Relaxed surfaces of Sr3SiO (Pnma)

Miller indices refer to the conventional cell with roughly a = 7.1 Å, b = 10.1 Å, c = 7.1 Å. A slab's termination, or an adsorbate's site, needn't be the most stable one. Unless it was free, the lattice is the bulk crystal's, which may come from another functional.

A (121) slab (12 O, 12 Si and 36 Sr atoms), relaxed in r2SCAN+rVV10 with the first 20 atoms held:
60
Lattice="10.0421 0 0 -0.0048 14.2043 0 0 0 25.7048" pbc="T T F"
Sr 0.264 1.98 11.283
Sr 5.265 5.103 11.3
Sr 9.773 9.083 11.281
Sr 5.332 12.254 11.251
Sr 2.507 7.084 12.459
Si 2.583 3.633 12.771
Si 7.646 3.603 12.8
Sr 2.507 13.811 12.835
O 0 0 12.852
O 5.021 0 12.852
Sr 7.53 0.393 12.87
O -0.002 7.102 12.852
O 5.019 7.102 12.852
Si 2.391 10.601 12.905
Si 7.454 10.572 12.934
Sr 7.53 7.12 13.246
Sr 0.264 5.121 14.423
Sr 4.772 9.101 14.405
Sr 9.773 12.225 14.422
Sr 4.705 1.95 14.454
Sr 5.121 6.013 7.944
Sr 0.08 8.188 7.948
Sr 0.058 1.06 7.964
Sr 4.916 13.11 7.955
Sr 7.522 10.623 8.887
O 0.022 3.187 9.209
Sr 7.536 3.348 9.191
Sr 2.498 3.792 9.187
O 5.044 3.89 9.221
O 9.994 10.318 9.224
O 5.058 10.988 9.223
Si 7.478 0.009 9.425
Si 2.569 7.108 9.36
Si 7.57 7.157 9.442
Sr 2.507 10.643 9.426
Si 2.452 14.114 9.531
Sr 4.828 1.644 10.785
Sr 9.833 5.453 10.833
Sr 5.186 8.743 10.809
Sr 9.87 12.56 10.788
Sr 0.168 1.644 14.916
Sr 4.851 5.461 14.896
Sr 0.204 8.751 14.872
Sr 5.209 12.56 14.92
Si 7.585 0.09 16.174
Sr 7.53 3.561 16.279
Si 2.468 7.048 16.263
Si 7.468 7.096 16.344
Si 2.559 14.196 16.28
O 4.979 3.216 16.482
O 0.043 3.886 16.481
O 4.993 10.314 16.484
Sr 7.54 10.412 16.517
Sr 2.501 10.857 16.514
O 10.015 11.018 16.495
Sr 2.515 3.582 16.818
Sr 5.122 1.094 17.75
Sr 9.979 13.145 17.74
Sr 9.957 6.017 17.757
Sr 4.916 8.191 17.761

A (001) slab (8 O, 8 Si and 24 Sr atoms), relaxed in r2SCAN+rVV10 with the first 16 atoms held:
40
Lattice="7.0991 0 0 0 10.0459 0 0 0 29.2277" pbc="T T F"
Sr 3.598 7.534 12.441
O 3.55 0 12.838
Si 0.134 2.511 12.809
O 3.55 5.023 12.838
Si 6.965 7.534 12.868
Sr 3.501 2.511 13.236
Sr 1.588 5.314 14.425
Sr 1.588 9.755 14.425
Sr 5.137 5.314 14.803
Sr 5.137 9.755 14.803
Sr 7.05 2.511 15.992
O 0 0 16.389
Si 3.683 2.511 16.419
O 0 5.023 16.389
Si 3.416 7.534 16.36
Sr 0.049 7.534 16.787
Sr 4.806 5.06 7.967
Sr 4.806 10.009 7.967
Sr 0.152 2.511 9.037
O 6.881 0.035 9.295
O 6.881 4.988 9.295
Sr 0.075 7.534 9.438
Si 3.64 7.534 9.392
Si 3.754 2.511 9.456
Sr 1.974 0.164 10.768
Sr 1.974 4.859 10.768
Sr 5.564 0.228 11.348
Sr 5.564 4.795 11.348
Sr 2.014 0.228 17.879
Sr 2.014 4.795 17.879
Sr 5.524 0.164 18.459
Sr 5.524 4.859 18.459
Si 0.204 2.511 19.772
Si 0.091 7.534 19.836
Sr 3.625 7.534 19.79
O 3.332 0.035 19.932
O 3.332 4.988 19.932
Sr 3.701 2.511 20.19
Sr 1.257 5.06 21.261
Sr 1.257 10.009 21.261

A (201) slab (16 O, 16 Si and 48 Sr atoms), relaxed in r2SCAN+rVV10 with the first 32 atoms held:
80
Lattice="10.0459 0 0 0 15.8802 0 0 0 28.1279" pbc="T T F"
Sr 5.314 5.811 11.886
Sr 9.755 5.811 11.886
Sr 5.314 13.413 12.054
Sr 9.755 13.413 12.054
Sr 7.534 0.334 12.375
Si 2.511 7.907 12.464
O 0 0 12.597
O 5.023 0 12.597
Si 7.534 7.974 12.73
Sr 2.511 15.547 12.818
Sr 0.291 2.467 13.139
Sr 4.732 2.467 13.139
Sr 0.291 10.069 13.308
Sr 4.732 10.069 13.308
Sr 2.511 5.141 14.05
Si 2.511 12.617 14.078
O 0 4.763 14.184
O 5.023 4.763 14.184
Sr 7.534 4.386 14.318
Si 7.534 12.79 14.291
Sr 5.314 15.338 15.061
Sr 9.755 15.338 15.061
Sr 5.314 7.06 15.23
Sr 9.755 7.06 15.23
Si 2.511 1.553 15.639
Sr 7.534 9.861 15.55
O 0 9.527 15.772
O 5.023 9.527 15.772
Si 7.534 1.62 15.905
Sr 2.511 9.193 15.993
Sr 0.291 11.994 16.314
Sr 4.732 11.994 16.314
Sr 2.511 1.179 7.72
Sr 7.534 1.042 7.916
O 5.029 1.614 8.035
O 10.04 1.614 8.035
Si 7.534 9.78 8.297
Sr 5.385 12.335 8.595
Sr 9.684 12.335 8.595
Sr 5.112 3.763 9.003
Sr 9.957 3.763 9.003
Sr 7.534 6.646 8.986
O 5.042 6.315 9.521
O 10.027 6.315 9.521
Si 2.511 14.16 9.501
Sr 2.511 6.196 9.716
Si 7.534 14.31 9.798
Sr 0.009 8.807 9.909
Sr 5.014 8.807 9.909
Sr 0.18 0.34 10.06
Sr 4.843 0.34 10.06
Si 2.511 3.186 10.857
O 0.015 11.118 10.978
O 5.008 11.118 10.978
Sr 2.511 11.489 11.001
Si 7.534 3.271 11.057
Sr 7.534 10.904 11.21
Sr 0.358 3.664 16.448
Sr 4.665 3.664 16.448
Sr 2.511 14.494 17.137
Si 2.511 6.183 17.251
Sr 7.534 14.016 17.319
O 5.034 14.335 17.377
O 10.035 14.335 17.377
Si 7.534 6.347 17.571
Sr 5.257 9.243 18.374
Sr 9.812 9.243 18.374
Sr 0.007 0.706 18.451
Sr 5.016 0.706 18.451
Si 2.511 11.176 18.469
Sr 7.534 3.308 18.607
Si 7.534 11.338 18.656
O 0.043 3.265 18.855
O 4.98 3.265 18.855
Sr 0.171 5.595 19.306
Sr 4.852 5.595 19.306
Sr 2.511 2.806 19.495
Sr 0.356 13.088 19.744
Sr 4.667 13.088 19.744
Si 2.511 15.623 20.074

A (213) slab (24 O, 24 Si and 72 Sr atoms), relaxed in r2SCAN+rVV10 with the first 45 atoms held:
120
Lattice="14.2044 0 0 3.5427 18.4501 0 0 0 26.8989" pbc="T T F"
Sr 12.629 13.055 11.468
Sr 9.046 13.406 11.619
Sr 16.197 13.472 11.566
O 7.095 15.033 11.751
O 14.197 15.033 11.751
Sr 12.198 16.594 11.936
Sr 5.145 16.66 11.883
Sr 15.766 17.011 12.034
Sr 13.808 7.534 12.238
Si 3.629 7.615 12.185
Si 10.598 7.435 12.331
Sr 7.081 7.895 12.342
Sr 8.665 16.868 12.546
O 0 0 12.717
O 7.102 0 12.717
Sr 9.082 1.582 12.889
Sr 10.666 10.555 13.092
Si 7.149 11.015 13.104
Si 14.118 10.835 13.249
Sr 3.939 10.916 13.197
Sr 1.981 1.439 13.4
Sr 5.549 1.856 13.498
Sr 12.602 1.79 13.552
O 3.55 3.417 13.684
O 10.652 3.417 13.684
Sr 8.701 5.044 13.816
Sr 1.55 4.978 13.869
Sr 5.118 5.395 13.967
Si 10.729 14.449 14.118
Sr 6.703 14.368 14.171
Si 3.493 14.269 14.264
Sr 14.18 14.729 14.275
Sr 12.222 5.252 14.479
O 7.099 6.834 14.65
O 14.202 6.834 14.65
Sr 1.977 8.416 14.822
Sr 3.561 17.39 15.025
Si 14.249 17.849 15.036
Sr 11.039 17.75 15.13
Si 7.013 17.669 15.182
Sr 9.081 8.274 15.333
Sr 12.649 8.69 15.431
Sr 5.498 8.625 15.484
O 3.547 10.251 15.617
O 10.649 10.251 15.617
Sr 4.495 17.887 7.638
Sr 11.819 18.005 7.633
O 7.084 1.462 8.127
O 14.18 1.481 8.054
Sr 12.135 2.632 8.063
Sr 5.105 2.743 8.109
Sr 1.589 3.2 8.331
Sr 3.299 12.819 8.319
Sr 10.662 12.884 8.391
Si 7.27 12.372 8.745
Sr 8.738 3.039 8.831
Si 14.319 12.279 8.888
O 3.572 4.657 8.961
O 10.695 4.673 8.981
Sr 12.589 6.303 8.996
Sr 14.34 15.42 9.185
Sr 7.479 15.619 9.197
Si 10.632 15.776 9.503
Sr 5.414 6.279 9.59
Si 3.422 15.7 9.56
Sr 1.875 6.502 9.678
Sr 9.005 6.489 9.678
O 14.169 8.031 9.91
O 7.121 8.091 9.936
Sr 12.516 9.899 9.867
Sr 5.401 9.954 9.909
Sr 8.784 10.08 10.117
Si 3.289 0.649 10.197
Si 10.514 0.687 10.154
Sr 6.564 0.569 10.326
Sr 14.071 0.968 10.428
Sr 15.862 10.028 10.516
O 3.621 11.626 10.675
O 10.711 11.572 10.674
Sr 5.504 13.257 11.073
Sr 3.575 3.709 11.188
Si 7 4.065 11.234
Si 14.263 4.146 11.157
Sr 11.097 4.088 11.295
Sr 8.811 11.901 15.863
Sr 15.887 11.9 15.883
Si 7.053 2.705 16.008
Sr 12.315 12.143 15.953
Sr 10.192 2.936 16.097
Si 14.175 2.867 16.109
Sr 3.606 3.172 16.147
Sr 5.218 12.006 16.29
O 7.058 13.714 16.7
O 14.158 13.761 16.737
Si 3.587 6.247 16.849
Sr 8.993 15.323 16.884
Si 10.676 6.158 16.985
Sr 7.144 5.903 17.175
Sr 14.52 6.327 17.157
Sr 16.083 15.236 17.297
Sr 5.266 15.352 17.449
O 3.545 17.192 17.419
Sr 12.331 15.387 17.519
O 10.691 17.326 17.476
Sr 12.349 0.433 17.562
Sr 5.252 0.539 17.634
Sr 1.622 0.662 17.749
Si 7.261 9.668 17.675
Si 14.33 9.653 17.654
Sr 8.739 0.696 18.189
Sr 3.309 9.527 18.173
Sr 10.638 9.665 18.228
O 10.723 2.006 18.286
O 3.475 2.067 18.311
Si 10.583 12.973 18.512
Si 3.432 12.911 18.637
Sr 11.906 3.918 18.846
Sr 14.22 12.414 19.006
Sr 7.378 12.478 19.041
Sr 3.063 4.096 19.287

A (101) slab (12 O, 12 Si and 36 Sr atoms), relaxed in r2SCAN+rVV10 with the first 20 atoms held:
60
Lattice="10.0459 0 0 0 10.0421 0 0 0 28.3836" pbc="T T F"
Sr 7.534 5.265 12.721
Sr 2.511 0.313 12.79
Sr 0.291 7.53 12.771
Sr 4.732 7.53 12.771
O 0 5.019 13.036
O 5.023 5.019 13.036
O 0 10.04 13.036
O 5.023 10.04 13.036
Sr 5.314 2.507 13.302
Sr 9.755 2.507 13.302
Sr 7.534 9.724 13.283
Sr 2.511 4.772 13.352
Si 2.511 7.454 15.431
Si 2.511 2.391 15.473
Sr 5.314 5.283 15.546
Sr 9.755 5.283 15.546
Sr 0.291 9.773 15.548
Sr 4.732 9.773 15.548
Si 7.534 2.622 15.621
Si 7.534 7.602 15.663
Sr 7.534 0.006 7.593
Sr 0.059 2.498 7.642
Sr 4.964 2.498 7.642
Sr 2.511 5.06 7.841
O 5.079 0.023 8.1
O 9.99 0.023 8.1
O 0.021 4.975 8.136
O 5.001 4.975 8.136
Sr 7.534 4.917 8.236
Sr 2.511 10.013 8.242
Sr 5.109 7.515 8.292
Sr 9.96 7.515 8.292
Si 2.511 2.446 10.313
Si 2.511 7.473 10.312
Sr 5.33 0.286 10.508
Sr 9.738 0.286 10.508
Sr 0.245 4.69 10.541
Sr 4.778 4.69 10.541
Si 7.534 7.606 10.459
Si 7.534 2.63 10.56
Sr 7.534 0.053 17.89
Sr 0.034 2.518 17.894
Sr 4.989 2.518 17.894
Sr 2.511 5.045 17.87
O 5.027 5.043 18.067
O 10.042 5.043 18.067
O 0.018 10.035 18.071
O 5.005 10.035 18.071
Sr 2.511 0.005 18.277
Sr 7.534 5 18.269
Sr 5.044 7.54 18.258
Sr 10.025 7.54 18.258
Si 7.534 2.476 20.112
Si 2.511 2.557 20.102
Si 2.511 7.462 20.182
Si 7.534 7.616 20.197
Sr 5.169 0.147 20.694
Sr 9.9 0.147 20.694
Sr 0.171 4.89 20.687
Sr 4.852 4.89 20.687

A (120) slab (12 O, 12 Si and 36 Sr atoms), relaxed in r2SCAN+rVV10 with the first 22 atoms held:
60
Lattice="7.1025 0 0 0 17.3928 0 0 0 27.4426" pbc="T T F"
Sr 1.964 6.924 11.542
Sr 5.516 7.564 11.8
Sr 1.964 15.956 12.016
Si 7.073 10.253 12.619
Sr 3.949 1.487 12.668
O 0 5.795 12.696
Sr 3.154 10.104 12.724
O 0 14.492 12.696
Si 0.029 1.338 12.774
Sr 5.138 13.028 13.376
Sr 1.587 4.026 13.592
Sr 5.138 4.667 13.851
Sr 1.587 13.058 14.067
O 3.551 2.898 14.746
Si 3.581 7.355 14.669
O 3.551 11.594 14.746
Sr 6.705 15.982 14.718
Sr 0.397 7.206 14.775
Si 3.522 15.833 14.824
Sr 5.516 10.13 15.426
Sr 1.964 1.128 15.642
Sr 5.516 1.769 15.901
Sr 6.201 13.323 7.611
Sr 1.114 4.503 7.76
Sr 4.033 6.866 8.711
Sr 3.127 15.572 8.713
Si 0.038 16.053 8.737
O 7.08 2.874 8.847
O 7.09 11.612 8.799
Si 0.053 7.202 8.904
Sr 5.264 1.409 9.029
Sr 1.634 9.938 9.255
Sr 5.334 10.367 9.802
Sr 1.567 1.429 9.928
O 3.601 8.604 10.486
O 3.558 17.307 10.513
Si 3.365 4.177 10.617
Si 3.712 13.039 10.569
Sr 6.59 4.317 10.687
Sr 0.51 13 10.688
Sr 5.513 15.93 11.338
Sr 1.962 10.156 16.104
Sr 3.038 4.376 16.756
Si 6.917 4.516 16.826
Sr 4.061 13.085 16.755
O 0.007 8.779 16.929
Si 0.161 13.047 16.874
O 0.05 0.089 16.956
Sr 5.119 7.264 17.515
Sr 1.783 15.718 17.641
Sr 5.186 16.148 18.187
Sr 1.713 7.284 18.414
Si 3.604 1.491 18.539
O 3.529 5.819 18.596
O 3.538 14.473 18.644
Sr 0.482 1.827 18.732
Si 3.589 10.033 18.706
Sr 6.679 10.514 18.729
Sr 4.665 4.189 19.682
Sr 2.649 12.763 19.832

A (302) slab (24 O, 24 Si and 72 Sr atoms), relaxed in r2SCAN+rVV10 with the first 47 atoms held:
120
Lattice="10.0459 0 0 0 25.6047 0 0 0 28.2847" pbc="T T F"
Sr 2.511 5.607 11.804
Sr 5.314 21.435 12.087
Sr 9.755 21.435 12.087
Sr 2.511 11.192 12.348
Si 2.511 23.587 12.4
O 0 10.834 12.528
O 5.023 10.834 12.528
Sr 7.534 10.476 12.708
Si 7.534 23.686 12.656
Sr 0.291 0.233 12.969
Sr 4.732 0.233 12.969
Sr 5.314 13.243 13.281
Sr 9.755 13.243 13.281
Sr 7.534 16.061 13.252
Si 2.511 2.856 13.418
O 0 15.758 13.513
O 5.023 15.758 13.513
Si 7.534 3.054 13.608
Sr 0.291 18.273 13.745
Sr 4.732 18.273 13.745
Sr 2.511 15.454 13.774
Sr 5.314 5.678 14.056
Sr 9.755 5.678 14.056
Sr 2.511 21.039 14.318
Si 2.511 7.829 14.37
O 0 20.681 14.497
O 5.023 20.681 14.497
Si 7.534 7.928 14.625
Sr 7.534 20.323 14.677
Sr 0.291 10.08 14.939
Sr 4.732 10.08 14.939
Sr 7.534 0.304 15.221
Sr 5.314 23.09 15.25
Sr 9.755 23.09 15.25
Si 2.511 12.704 15.387
O 0 0 15.482
O 5.023 0 15.482
Si 7.534 12.901 15.577
Sr 0.291 2.515 15.714
Sr 4.732 2.515 15.714
Sr 2.511 25.301 15.743
Sr 5.314 15.525 16.025
Sr 9.755 15.525 16.025
Sr 2.511 5.281 16.287
Si 2.511 17.676 16.339
O 0 4.924 16.467
O 5.023 4.924 16.467
Sr 5.375 1.949 8.031
Sr 9.694 1.949 8.031
Si 7.534 24.987 8.036
Sr 7.534 21.961 8.949
Si 2.511 3.863 8.986
Sr 0.15 6.307 8.979
Sr 4.873 6.307 8.979
Si 7.534 3.966 9.089
Sr 5.171 19.227 9.492
Sr 9.898 19.227 9.492
O 5.073 21.594 9.644
O 9.996 21.594 9.644
Sr 2.511 21.654 9.85
Sr 5.109 24.201 9.806
Sr 9.96 24.201 9.806
Si 2.511 8.764 9.904
Si 7.534 8.839 10.012
Sr 5.24 11.459 10.025
Sr 9.828 11.459 10.025
O 0.022 0.968 10.538
O 5.001 0.968 10.538
Sr 2.511 1.216 10.497
Sr 7.534 0.958 10.828
Sr 0.172 15.698 10.893
Sr 4.851 15.698 10.893
Si 2.511 13.759 10.961
Si 7.534 13.665 11.073
Sr 5.141 3.434 11.261
Sr 9.928 3.434 11.261
Sr 7.534 6.048 11.399
Si 2.511 18.824 11.366
O 0.008 5.918 11.566
O 5.015 5.918 11.566
Si 7.534 18.864 11.607
Sr 0.196 8.403 11.867
Sr 4.827 8.403 11.867
Sr 7.534 4.559 16.507
Si 7.534 17.735 16.621
Sr 0.265 19.899 16.903
Sr 4.758 19.899 16.903
Sr 7.534 10.016 17.155
Sr 5.101 7.365 17.287
Sr 9.968 7.365 17.287
O 0.018 9.903 17.356
O 5.005 9.903 17.356
Si 2.511 22.485 17.45
Sr 0.141 12.365 17.622
Sr 4.882 12.365 17.622
Si 7.534 22.599 17.595
Sr 2.511 9.574 17.969
Sr 5.208 25.589 18.041
Sr 9.861 25.589 18.041
Si 2.511 1.874 18.078
Sr 2.511 15 18.144
Si 7.534 2.097 18.335
O 5.037 14.828 18.332
O 10.032 14.828 18.332
Sr 7.534 14.655 18.592
Sr 0.372 4.015 18.996
Sr 4.651 4.015 18.996
Si 2.511 6.615 19.017
Sr 7.534 19.754 19.147
Sr 5.105 17.161 19.33
Sr 9.964 17.161 19.33
O 0.034 19.64 19.312
O 4.989 19.64 19.312
Sr 2.511 19.628 19.629
Sr 0.046 22.325 19.551
Sr 4.977 22.325 19.551
O 5.039 24.573 20.203
O 10.03 24.573 20.203
Sr 2.511 25.114 20.271
Sr 7.534 25.081 20.487

A (301) slab (20 O, 20 Si and 60 Sr atoms), relaxed in r2SCAN+rVV10 with the first 40 atoms held:
100
Lattice="10.0459 0 0 0 22.4591 0 0 0 27.5124" pbc="T T F"
Sr 0.291 15.842 11.835
Sr 4.732 15.842 11.835
Si 2.511 21.323 11.936
Si 2.511 10.037 11.955
Si 7.534 10.178 12.19
Si 7.534 21.351 12.209
Sr 5.314 4.373 12.309
Sr 9.755 4.373 12.309
Sr 7.534 7.1 13.023
Sr 0.291 0.886 13.077
Sr 4.732 0.886 13.077
Sr 2.511 18.36 13.116
O 0 6.738 13.195
O 5.023 6.738 13.195
O 0 17.968 13.195
O 5.023 17.968 13.195
Sr 5.314 12.591 13.313
Sr 9.755 12.591 13.313
Sr 7.534 17.575 13.274
Sr 2.511 6.377 13.367
Sr 0.291 9.104 14.08
Sr 4.732 9.104 14.08
Si 2.511 3.299 14.2
Si 2.511 14.584 14.181
Si 7.534 3.439 14.435
Si 7.534 14.613 14.454
Sr 5.314 20.094 14.554
Sr 9.755 20.094 14.554
Sr 7.534 0.362 15.268
Sr 0.291 16.606 15.322
Sr 4.732 16.606 15.322
O 0 0 15.44
O 5.023 0 15.44
O 0 11.23 15.44
O 5.023 11.23 15.44
Sr 2.511 11.622 15.361
Sr 7.534 10.837 15.519
Sr 5.314 5.853 15.558
Sr 9.755 5.853 15.558
Sr 2.511 22.098 15.612
Si 7.534 1.232 8.074
Sr 5.083 17.571 8.207
Sr 9.986 17.571 8.207
Sr 7.534 20.436 8.311
Sr 2.511 8.626 8.572
Sr 5.373 3.774 8.722
Sr 9.696 3.774 8.722
Sr 7.534 8.425 8.719
O 5.061 19.985 8.769
O 10.007 19.985 8.769
O 5.044 8.98 8.924
O 10.025 8.98 8.924
Sr 2.511 20.035 8.952
Sr 5.051 0.086 9.544
Sr 10.018 0.086 9.544
Si 2.511 5.438 9.86
Si 2.511 17.098 9.947
Si 7.534 17.061 10.06
Si 7.534 5.547 10.185
Sr 5.124 10.963 10.203
Sr 9.945 10.963 10.203
Sr 0.191 7.427 10.744
Sr 4.832 7.427 10.744
Sr 7.534 13.883 10.702
O 0.012 2.218 10.904
O 5.011 2.218 10.904
Sr 2.511 2.589 10.987
Sr 2.511 13.355 11.022
Sr 7.534 2.022 11.121
O 5.054 13.429 11.063
O 10.015 13.429 11.063
Sr 5.313 19.367 11.121
Sr 9.756 19.367 11.121
Sr 0.191 2.443 16.22
Sr 4.832 2.443 16.22
Si 2.511 7.833 16.168
Si 7.534 7.945 16.416
Si 2.511 18.967 16.494
Si 7.534 19.074 16.806
Sr 5.092 13.31 16.888
Sr 9.977 13.31 16.888
Sr 7.534 15.893 17.4
Sr 2.511 4.927 17.572
O 0.028 15.821 17.631
O 4.995 15.821 17.631
O 0.028 4.384 17.7
O 4.995 4.384 17.7
Sr 7.534 4.623 17.736
Sr 0.394 9.582 17.65
Sr 4.629 9.582 17.65
Sr 5.257 21.801 17.926
Sr 9.812 21.801 17.926
Sr 2.511 15.26 18.073
Si 2.511 1.363 18.38
Si 7.534 1.488 18.421
Si 2.511 12.139 18.364
Sr 0.172 18.046 18.45
Sr 4.851 18.046 18.45
Sr 0.079 2.881 19.602
Sr 4.944 2.881 19.602

A (150) slab (24 O, 24 Si and 72 Sr atoms), relaxed in r2SCAN+rVV10 with the first 44 atoms held:
120
Lattice="7.1025 0 0 0 36.8899 0 0 0 27.0261" pbc="T T F"
Si 7.073 4.228 11.543
Sr 3.154 4.052 11.593
Si 3.522 22.415 11.616
Sr 6.705 22.591 11.566
Sr 5.516 32.026 11.808
Sr 1.587 13.221 11.91
O 3.551 11.614 12.063
O 0 30.059 12.063
Sr 5.516 10.007 12.216
Sr 1.587 28.092 12.318
Si 3.581 0.813 12.51
Sr 3.949 19.176 12.533
Sr 0.397 0.637 12.56
Si 0.029 19 12.583
Sr 5.138 28.61 12.775
Sr 1.964 9.806 12.877
O 0 8.199 13.03
O 3.551 26.644 13.03
Sr 5.138 6.592 13.183
Sr 1.964 24.677 13.284
Si 3.522 15.585 13.549
Sr 6.705 15.76 13.5
Sr 3.154 34.111 13.526
Si 7.073 34.287 13.477
Sr 5.516 25.195 13.742
Sr 1.587 6.39 13.844
O 3.551 4.783 13.996
O 0 23.228 13.996
Sr 5.516 3.176 14.149
Sr 1.587 21.261 14.251
Si 3.581 30.872 14.443
Si 0.029 12.169 14.516
Sr 3.949 12.345 14.466
Sr 0.397 30.696 14.493
Sr 5.138 21.78 14.708
Sr 1.964 2.975 14.81
O 0 1.368 14.963
O 3.551 19.813 14.963
Sr 5.138 36.651 15.116
Sr 1.964 17.846 15.218
Sr 6.705 8.93 15.433
Si 7.073 27.456 15.41
Si 3.522 8.754 15.483
Sr 3.154 27.281 15.46
Sr 6.895 35.672 7.693
Sr 5.999 8.746 7.949
Sr 2.362 27.097 8.015
Si 3.655 36.167 8.161
Sr 5.587 23.92 8.339
O 0.012 6.791 8.411
O 3.591 25.184 8.45
Sr 1.977 5.455 8.465
Sr 0.201 13.857 8.636
Sr 3.739 32.755 8.592
Sr 5.424 5.239 9.106
Si 3.358 14.35 9.144
Sr 1.971 23.541 9.091
O 3.503 3.605 9.248
Si 7.056 32.874 9.169
Sr 1.886 1.657 9.265
Sr 5.159 20.303 9.332
O 7.028 21.932 9.266
Sr 3.187 11.035 9.549
Sr 6.705 29.61 9.521
Sr 5.254 1.715 9.753
Si 0.034 10.962 9.849
Si 3.525 29.323 9.911
O 0.04 0.055 10.01
Sr 1.633 20.111 9.981
Sr 5.233 16.712 10.216
O 3.573 18.588 10.228
Si 3.755 7.62 10.464
Sr 1.781 35.126 10.494
Sr 0.526 7.624 10.644
Si 0.205 25.81 10.56
Sr 4.115 26.096 10.631
Sr 1.871 16.628 10.81
Sr 5.284 35.298 10.812
O 7.02 15.031 11.001
O 3.555 33.459 11.132
Sr 5.165 13.386 11.402
Sr 1.92 31.581 11.416
Sr 5.471 18.291 15.61
Sr 1.614 36.486 15.624
O 0.004 16.413 15.894
O 3.469 34.841 16.026
Sr 1.733 14.574 16.214
Sr 5.422 33.243 16.216
Sr 4.077 5.358 16.382
Sr 0.564 23.776 16.396
Sr 5.332 14.746 16.532
Si 3.756 24.062 16.466
Si 0.203 5.362 16.563
O 0.021 31.284 16.798
Sr 1.682 33.16 16.81
O 3.591 12.927 17.016
Sr 5.185 29.761 17.045
Si 7.077 20.549 17.115
Si 3.585 2.02 17.177
Sr 1.703 11.267 17.273
Sr 6.739 1.947 17.477
Sr 3.154 20.262 17.505
Sr 1.608 29.569 17.694
O 7.054 9.377 17.778
Sr 5.438 11.325 17.761
O 3.477 27.94 17.76
Sr 1.873 7.743 17.92
Si 3.505 16.998 17.857
Sr 5.522 26.331 17.935
Si 6.909 35.522 17.882
Sr 0.187 17.117 18.435
Sr 3.752 36.015 18.39
O 3.563 6.191 18.615
Sr 5.528 7.527 18.561
O 0.04 24.688 18.576
Sr 2.036 25.952 18.687
Si 0.104 13.704 18.865
Sr 5.913 22.775 19.011
Sr 2.448 4.236 19.077
Sr 3.344 14.2 19.333

A (213) slab (24 O, 24 Si and 72 Sr atoms), relaxed in r2SCAN+rVV10 with the first 45 atoms held:
120
Lattice="14.2044 0 0 3.5427 18.4501 0 0 0 26.8457" pbc="T T F"
Si 7.018 4.001 11.414
Sr 11.044 4.082 11.362
Sr 12.629 13.055 11.566
Sr 9.046 13.406 11.717
Sr 16.197 13.472 11.663
O 7.095 15.033 11.849
O 14.197 15.033 11.849
Sr 12.198 16.594 12.034
Sr 5.145 16.66 11.981
Sr 15.766 17.011 12.132
Sr 13.808 7.534 12.336
Si 3.629 7.615 12.283
Si 10.598 7.435 12.429
Sr 7.081 7.895 12.44
Sr 8.665 16.868 12.644
O 0 0 12.815
O 7.102 0 12.815
Sr 9.082 1.582 12.987
Sr 10.666 10.555 13.19
Si 7.149 11.015 13.202
Si 14.118 10.835 13.347
Sr 3.939 10.916 13.295
Sr 1.981 1.439 13.498
Sr 12.602 1.79 13.649
Sr 5.549 1.856 13.596
O 3.55 3.417 13.782
O 10.652 3.417 13.782
Sr 8.701 5.044 13.914
Sr 1.55 4.978 13.967
Sr 5.118 5.395 14.065
Si 10.729 14.449 14.216
Sr 6.703 14.368 14.269
Si 3.493 14.269 14.362
Sr 14.18 14.729 14.373
Sr 12.222 5.252 14.577
O 7.099 6.834 14.748
O 14.202 6.834 14.748
Sr 1.977 8.416 14.92
Sr 3.561 17.39 15.123
Si 14.249 17.849 15.134
Sr 11.039 17.75 15.228
Si 7.013 17.669 15.28
Sr 9.081 8.274 15.431
Sr 12.649 8.69 15.529
Sr 5.498 8.625 15.582
Sr 11.436 17.866 7.404
Sr 15.951 18.051 7.823
Sr 5.251 18.152 7.901
O 14.135 1.324 8.105
O 7.057 1.413 8.198
Sr 5.083 2.709 8.201
Sr 12.282 3.059 8.223
Sr 1.597 3.323 8.283
Sr 3.29 12.908 8.406
Sr 10.615 12.826 8.475
Sr 8.789 2.914 8.841
Si 7.262 12.353 8.846
O 3.539 4.639 9.044
Si 14.332 12.258 8.988
O 10.68 4.73 9.055
Sr 12.556 6.469 9.114
Sr 14.081 15.283 9.286
Sr 7.526 15.517 9.319
Si 3.404 15.928 9.473
Si 10.647 15.729 9.612
Sr 5.399 6.245 9.733
Sr 1.858 6.519 9.768
Sr 8.971 6.459 9.779
O 7.096 8.073 10.03
O 14.174 8.08 10.02
Sr 5.384 9.94 9.981
Sr 12.518 9.941 10.017
Sr 8.775 10.06 10.234
Si 10.718 0.775 10.281
Si 3.374 0.631 10.422
Sr 6.614 0.553 10.417
Sr 14.158 1.058 10.569
Sr 15.87 10.034 10.607
O 3.615 11.675 10.743
O 10.702 11.575 10.77
Si 14.237 4.191 11.183
Sr 5.526 13.221 11.192
Sr 3.548 3.702 11.299
O 10.685 10.201 15.696
O 3.614 10.265 15.659
Sr 8.841 11.891 15.962
Sr 15.915 11.891 15.97
Sr 12.343 12.123 16.043
Si 7.087 2.708 16.104
Sr 10.199 2.903 16.172
Si 14.04 2.891 16.261
Sr 5.252 12.002 16.368
Sr 3.571 3.363 16.653
Si 3.596 6.458 16.712
O 7.082 13.705 16.794
O 14.177 13.732 16.821
Sr 9.023 15.308 16.959
Si 10.652 6.177 17.088
Sr 7.119 5.892 17.246
Sr 14.627 6.298 17.251
Sr 16.101 15.211 17.393
Sr 5.28 15.37 17.505
O 3.506 17.137 17.507
Sr 12.324 0.403 17.643
Sr 12.358 15.376 17.612
O 10.752 17.254 17.56
Sr 5.244 0.474 17.659
Si 14.355 9.647 17.751
Si 7.283 9.678 17.78
Sr 1.577 0.694 17.876
Sr 3.352 9.51 18.238
Sr 8.698 0.707 18.281
O 3.499 1.74 18.28
Sr 10.654 9.632 18.323
O 10.701 1.975 18.391
Si 10.603 12.945 18.593
Si 3.464 12.891 18.721
Sr 11.884 3.903 18.856
Sr 14.24 12.399 19.095
Sr 7.384 12.492 19.129
